Relaxed structures from a DFT study of these cases:
- an inhibitor layer of FC6H4NH2 (bound by FC6H4NH2 + OH* → C6H5NF* + H2O) on amorphous Al2O3 with 7.2 OH per nm²
- a full inhibitor layer of FC6H4NH2 (bound by FC6H4NH2 + OH* → C6H5NF* + H2O) on amorphous Al2O3 with 7.2 OH per nm²

They can include metastable forms and reference structures, such as a clean host or a free molecule. Learned potentials proposed many of the starting structures, and made any amorphous part.

A slab (Al36H14O61), relaxed in r2SCAN+rVV10 with the first 52 atoms held:
111
Lattice="10.3634 0 0 -0.0736 10.699 0 0 0 32.5" pbc="T T F"
H 0.559 4.656 6
H 9.607 0.713 6.199
H 5.632 10.403 6.731
O 0.467 5.129 6.829
O 9.748 10.666 6.761
H 9.216 6.821 7.071
O 5.081 10.394 7.52
H 5.85 3.325 7.611
H 1.074 0.032 7.696
O 8.667 6.339 7.703
O 9.895 2.857 7.856
O 7.309 9.059 7.923
O 7.394 1.112 8.008
O 5.21 2.731 8.013
O 2.407 3.369 8.13
Al 9.449 4.684 8.081
Al 1.776 5.05 8.104
O 2.843 6.349 8.106
Al 8.641 10.293 8.097
O 1.708 0.529 8.281
Al 1.059 2.227 8.485
Al 5.694 1.061 8.626
O 7.882 4.029 8.639
O 9.609 8.793 8.656
Al 8.473 2.212 8.85
Al 5.698 9.097 8.78
Al 8.071 7.672 8.858
O 3.776 9.044 9.201
Al 3.864 3.176 9.336
O 0.419 4.942 9.326
O 9.387 0.712 9.424
Al 3.141 7.388 9.432
O 4.031 1.361 9.509
O 6.329 7.542 9.528
Al 2.936 10.63 9.5
O 5.972 10.427 9.972
Al 6.879 4.149 10.114
O 0.801 2.328 10.245
O 5.134 4.168 10.174
Al 10.305 8.272 10.16
O 1.593 7.613 10.329
O 9.011 7.104 10.36
O 7.605 2.534 10.503
O 2.728 4.054 10.619
Al 0.226 0.58 10.739
O 4.096 6.629 10.674
Al 0.954 4.024 10.781
O 1.936 10.629 10.955
O 7.274 5.504 11.122
Al 5.875 6.843 11.183
O 9.971 9.604 11.252
Al 4.009 4.947 11.604
Al 5.887 10.122 11.642
Al 8.893 5.934 11.7
O 10.055 4.547 11.953
Al 8.014 1.817 12.088
Al 1.987 7.267 12.083
O 9.743 1.33 12.21
O 6.372 8.449 12.192
O 4.388 10.533 12.501
O 6.889 0.552 12.577
O 2.477 5.65 12.569
O 5.234 5.971 12.622
O 0.264 7.418 12.659
Al 2.552 10.396 12.687
O 4.512 3.568 12.769
Al 10.096 9.121 12.897
O 2.731 8.534 13.065
O 7.63 3.125 13.178
O 2.308 1.427 13.324
O 8.611 5.925 13.511
O 0.876 10.226 13.532
Al 0.397 1.207 13.71
Al 3.493 2.587 13.833
Al 6.01 3.335 13.781
Al 9.673 4.36 13.808
Al 7.062 8.505 13.872
Al 5.346 0.233 14.044
O 8.813 8.617 13.961
O 0.304 2.916 14.338
Al 2.267 5.354 14.312
Al 5.126 6.143 14.326
O 5.072 1.911 14.497
O 0.547 5.512 14.533
Al 9.953 7.036 14.459
H 1.247 3.251 14.657
O 2.624 3.739 14.799
O 6.488 7.145 14.806
O 6.623 9.991 14.79
O 9.4 0.923 14.923
O 6.043 4.715 14.918
O 3.488 6.571 14.881
Al 2.841 8.338 14.938
O 3.89 9.984 14.909
Al 7.639 5.625 15.093
O 0.971 8.046 15.169
O 8.653 4.133 15.34
Al 8.05 10.65 15.654
Al 9.171 2.511 15.864
O 8.852 6.734 15.942
H 3.887 10.073 15.879
H 0.794 8.429 16.038
O 7.619 1.554 16.373
H 8.571 7.578 16.351
O 2.991 8.632 16.691
O 8.513 9.415 16.784
H 7 1.771 17.069
O 10.134 2.474 17.283
H 2.931 7.903 17.307
H 0.312 3.221 17.53
H 8.967 9.671 17.588

A slab (Al36C18F3H26N3O58), relaxed in r2SCAN+rVV10 with the first 52 atoms held:
144
Lattice="10.3634 0 0 -0.0736 10.699 0 0 0 32.5" pbc="T T F"
H 0.559 4.656 6
H 9.607 0.713 6.199
H 5.632 10.403 6.731
O 0.467 5.129 6.829
O 9.748 10.666 6.761
H 9.216 6.821 7.071
O 5.081 10.394 7.52
H 5.85 3.325 7.611
H 1.074 0.032 7.696
O 8.667 6.339 7.703
O 9.895 2.857 7.856
O 7.309 9.059 7.923
O 7.394 1.112 8.008
O 5.21 2.731 8.013
O 2.407 3.369 8.13
Al 9.449 4.684 8.081
Al 1.776 5.05 8.104
O 2.843 6.349 8.106
Al 8.641 10.293 8.097
O 1.708 0.529 8.281
Al 1.059 2.227 8.485
Al 5.694 1.061 8.626
O 7.882 4.029 8.639
O 9.609 8.793 8.656
Al 8.473 2.212 8.85
Al 5.698 9.097 8.78
Al 8.071 7.672 8.858
O 3.776 9.044 9.201
Al 3.864 3.176 9.336
O 0.419 4.942 9.326
O 9.387 0.712 9.424
Al 3.141 7.388 9.432
O 4.031 1.361 9.509
O 6.329 7.542 9.528
Al 2.936 10.63 9.5
O 5.972 10.427 9.972
Al 6.879 4.149 10.114
O 0.801 2.328 10.245
O 5.134 4.168 10.174
Al 10.305 8.272 10.16
O 1.593 7.613 10.329
O 9.011 7.104 10.36
O 7.605 2.534 10.503
O 2.728 4.054 10.619
Al 0.226 0.58 10.739
O 4.096 6.629 10.674
Al 0.954 4.024 10.781
O 1.936 10.629 10.955
O 7.274 5.504 11.122
Al 5.875 6.843 11.183
O 9.971 9.604 11.252
Al 4.009 4.947 11.604
Al 5.887 10.091 11.636
Al 8.898 5.95 11.728
O 10.052 4.546 11.935
Al 8.031 1.833 12.081
Al 1.969 7.192 12.06
O 9.73 1.296 12.198
O 6.411 8.455 12.205
O 6.874 0.569 12.571
O 5.259 5.977 12.616
O 0.258 7.394 12.635
O 4.423 10.53 12.584
O 4.555 3.569 12.747
O 2.526 5.651 12.695
Al 2.563 10.403 12.655
O 2.764 8.548 12.867
Al 10.134 9.099 12.896
O 7.634 3.1 13.199
O 2.322 1.424 13.275
O 8.603 5.918 13.518
O 0.92 10.214 13.524
Al 0.39 1.201 13.695
Al 3.529 2.556 13.732
Al 6.035 3.39 13.797
Al 9.686 4.347 13.805
Al 5.556 0.356 13.945
Al 7.136 8.512 13.886
O 8.877 8.647 14.007
O 0.197 2.861 14.321
Al 5.203 6.204 14.313
O 5.077 1.935 14.496
O 0.525 5.464 14.52
Al 2.263 5.474 14.566
Al 10.096 7.065 14.568
Al 2.752 8.309 14.643
H 1.628 3.335 14.701
O 2.589 3.691 14.7
O 6.558 7.177 14.835
O 6.631 10.003 14.794
O 6.065 4.756 14.914
O 3.613 6.712 14.865
O 9.455 0.806 14.951
Al 7.698 5.644 15.117
O 3.674 9.781 15.093
O 1.182 7.896 15.199
O 8.662 4.147 15.38
Al 9.27 2.506 15.731
Al 8.056 10.651 15.707
H 3.432 10.207 15.923
O 8.915 6.744 15.98
H 0.989 0.327 16.273
O 7.639 1.61 16.272
H 8.625 7.599 16.371
N 2.153 5.363 16.73
H 1.394 4.7 16.896
H 7.083 1.905 16.996
H 1.842 6.284 17.027
H 5.818 9.24 17.049
N 8.473 9.429 17.009
C 1.1 0.452 17.344
N 10.287 2.596 17.285
H 9.453 9.468 17.276
H 2.789 2.866 17.366
C 3.363 4.936 17.367
H 4.198 6.913 17.549
C 3.581 3.576 17.575
H 1.955 9.218 17.565
C 4.365 5.851 17.682
H 9.943 3.301 17.929
C 0.561 1.587 17.987
C 4.808 3.127 18.042
C 6.274 9.19 18.034
C 5.601 5.413 18.146
C 7.672 9.261 18.149
C 1.626 10.122 18.067
H 4.983 2.072 18.222
C 5.803 4.054 18.29
H 6.386 6.12 18.392
F 7.022 3.603 18.679
H 4.392 8.985 19.087
C 5.471 9.03 19.158
C 0.714 1.652 19.386
C 8.237 9.144 19.427
C 1.729 10.228 19.44
H 9.315 9.209 19.536
H 0.321 2.516 19.914
C 1.325 0.641 20.11
F 2.284 9.212 20.145
C 6.068 8.919 20.4
C 7.443 8.968 20.55
H 1.417 0.701 21.187
F 5.293 8.755 21.492
H 7.878 8.88 21.537
